Relaxed structures from a DFT study of the Σ3 (331)/(5 5 11)[1-10] asymmetric tilt grain boundary in diamond-cubic Si

They can include metastable forms and reference structures, such as a clean host or a free molecule. Learned potentials proposed many of the starting structures, and made any amorphous part.

One form of the boundary (Si202), relaxed in r2SCAN:
202
Lattice="3.8497 0 0 -1.9248 25.1704 0.0012 0 -4.9453 42.1397" pbc="T T T"
Si -0.962 24.503 0.149
Si 2.887 7.75 0.163
Si 0.962 16.104 0.154
Si 0.962 20.521 1.042
Si 0.962 3.768 1.139
Si 2.887 12.136 1.09
Si 2.887 2.433 1.437
Si 0.962 10.822 1.412
Si -0.962 19.199 1.379
Si 0.962 15.198 2.329
Si -0.962 23.626 2.345
Si 2.887 6.885 2.351
Si 0.962 22.282 2.598
Si 0.962 5.567 2.664
Si -0.962 13.889 2.654
Si -0.962 18.259 3.546
Si 2.887 1.564 3.638
Si 0.962 9.964 3.607
Si 0.962 0.224 3.924
Si 2.887 8.645 3.921
Si 0.962 16.955 3.882
Si 0.962 21.26 4.708
Si 0.962 4.717 4.848
Si -0.962 13.045 4.854
Si 2.887 3.399 5.149
Si -0.962 19.992 5.116
Si 0.962 11.727 5.171
Si 0.962 -0.632 6.121
Si 2.887 7.787 6.115
Si 0.962 16.132 6.093
Si 0.962 22.959 6.27
Si 0.962 6.467 6.434
Si -0.962 14.814 6.414
Si 2.887 0.397 7.347
Si -0.962 19.218 7.347
Si 2.887 2.703 7.402
Si 0.962 10.87 7.364
Si 2.887 9.55 7.683
Si 0.962 17.897 7.662
Si 0.962 22.287 8.518
Si 0.962 3.323 8.584
Si -0.962 13.959 8.61
Si 0.962 5.657 8.667
Si 0.962 12.636 8.928
Si -0.962 21.003 8.904
Si 2.887 -0.698 9.42
Si 2.887 6.361 9.814
Si 2.887 8.703 9.903
Si 0.962 17.053 9.862
Si -0.962 15.727 10.174
Si 0.962 -0.038 10.589
Si 0.962 2.327 10.721
Si 0.962 9.422 11.048
Si 0.962 11.769 11.141
Si -0.962 20.193 11.111
Si 0.962 18.842 11.416
Si 2.887 3.061 11.868
Si 2.887 5.421 11.974
Si -0.962 12.495 12.287
Si -0.962 14.846 12.381
Si 0.962 -0.982 12.742
Si -0.962 21.858 12.74
Si 0.962 6.153 13.118
Si 0.962 8.511 13.221
Si 0.962 15.582 13.524
Si 0.962 17.936 13.618
Si 2.887 -0.223 13.899
Si 2.887 2.144 14.04
Si 2.887 9.244 14.364
Si -0.962 11.6 14.466
Si -0.962 18.647 14.777
Si -0.962 20.993 14.892
Si 0.962 2.892 15.181
Si 0.962 5.251 15.295
Si 0.962 12.336 15.609
Si 0.962 14.692 15.709
Si 0.962 21.726 16.043
Si 2.887 -1.088 16.099
Si 2.887 5.991 16.438
Si 2.887 8.348 16.544
Si -0.962 15.419 16.859
Si -0.962 17.772 16.965
Si 0.962 -0.345 17.245
Si 0.962 2.01 17.367
Si 0.962 9.086 17.688
Si 0.962 11.443 17.792
Si 0.962 18.508 18.111
Si 0.962 20.862 18.234
Si 2.887 2.749 18.512
Si 2.887 5.106 18.622
Si -0.962 12.176 18.938
Si -0.962 14.531 19.042
Si 0.962 -1.221 19.437
Si -0.962 21.594 19.375
Si 0.962 5.844 19.767
Si 0.962 8.2 19.872
Si 0.962 15.267 20.188
Si 0.962 17.621 20.295
Si 2.887 -0.484 20.58
Si 2.887 1.87 20.699
Si 2.887 8.936 21.017
Si -0.962 11.291 21.122
Si -0.962 18.357 21.44
Si -0.962 20.712 21.56
Si 0.962 2.606 21.845
Si 0.962 4.961 21.952
Si 0.962 12.027 22.268
Si 0.962 14.383 22.373
Si 0.962 21.448 22.703
Si 2.887 -1.367 22.765
Si 2.887 5.696 23.098
Si 2.887 8.051 23.202
Si -0.962 15.121 23.518
Si -0.962 17.478 23.627
Si 0.962 -0.635 23.906
Si 0.962 1.719 24.029
Si 0.962 8.784 24.348
Si 0.962 11.141 24.452
Si 0.962 18.217 24.773
Si 0.962 20.572 24.895
Si 2.887 2.455 25.175
Si 2.887 4.808 25.281
Si -0.962 11.879 25.596
Si -0.962 14.236 25.702
Si -0.962 21.315 26.041
Si 0.962 -1.499 26.096
Si 0.962 5.535 26.431
Si 0.962 7.892 26.531
Si 0.962 14.976 26.845
Si 0.962 17.335 26.958
Si 2.887 -0.766 27.248
Si 2.887 1.58 27.363
Si 2.887 8.627 27.674
Si -0.962 10.983 27.776
Si -0.962 18.083 28.1
Si -0.962 20.45 28.241
Si 0.962 2.291 28.522
Si 0.962 4.645 28.616
Si 0.962 11.717 28.919
Si 0.962 14.074 29.022
Si 2.887 -1.631 29.4
Si 0.962 21.209 29.398
Si 2.887 5.381 29.759
Si 2.887 7.732 29.853
Si -0.962 14.806 30.166
Si -0.962 17.166 30.272
Si 0.962 1.385 30.724
Si 2.887 0.034 31.029
Si 0.962 8.458 30.999
Si 0.962 10.805 31.091
Si 0.962 17.9 31.419
Si 0.962 20.265 31.551
Si 2.887 4.5 31.966
Si -0.962 11.524 32.237
Si 0.962 3.174 32.278
Si -0.962 13.866 32.326
Si -0.962 20.925 32.72
Si 2.887 -0.776 33.236
Si 0.962 7.591 33.212
Si 2.887 6.268 33.53
Si 0.962 14.57 33.473
Si 0.962 -2.06 33.622
Si 0.962 16.904 33.556
Si 0.962 2.33 34.478
Si -0.962 10.677 34.457
Si -0.962 17.524 34.738
Si 2.887 1.009 34.793
Si 0.962 9.357 34.776
Si -0.962 19.83 34.793
Si 2.887 5.413 35.726
Si 0.962 13.76 35.706
Si 0.962 -2.732 35.87
Si 0.962 4.095 36.047
Si -0.962 12.44 36.025
Si 0.962 20.859 36.019
Si 2.887 0.235 37.024
Si 0.962 8.5 36.969
Si -0.962 16.828 36.991
Si 2.887 7.182 37.286
Si 0.962 15.51 37.292
Si 0.962 -1.032 37.432
Si -0.962 11.582 38.219
Si 0.962 20.003 38.216
Si 0.962 3.272 38.258
Si 0.962 10.263 38.533
Si -0.962 18.663 38.502
Si 2.887 1.968 38.594
Si 0.962 -2.055 39.542
Si 2.887 6.338 39.486
Si 0.962 14.66 39.476
Si 2.887 -3.398 39.795
Si 0.962 5.029 39.811
Si -0.962 13.342 39.789
Si 0.962 9.405 40.728
Si -0.962 17.794 40.703
Si 2.887 1.028 40.761
Si -0.962 8.091 41.05
Si 0.962 16.459 41.001
Si 0.962 -0.294 41.098
Si 2.887 -4.276 41.991
Si 0.962 4.123 41.986
Si -0.962 12.477 41.977
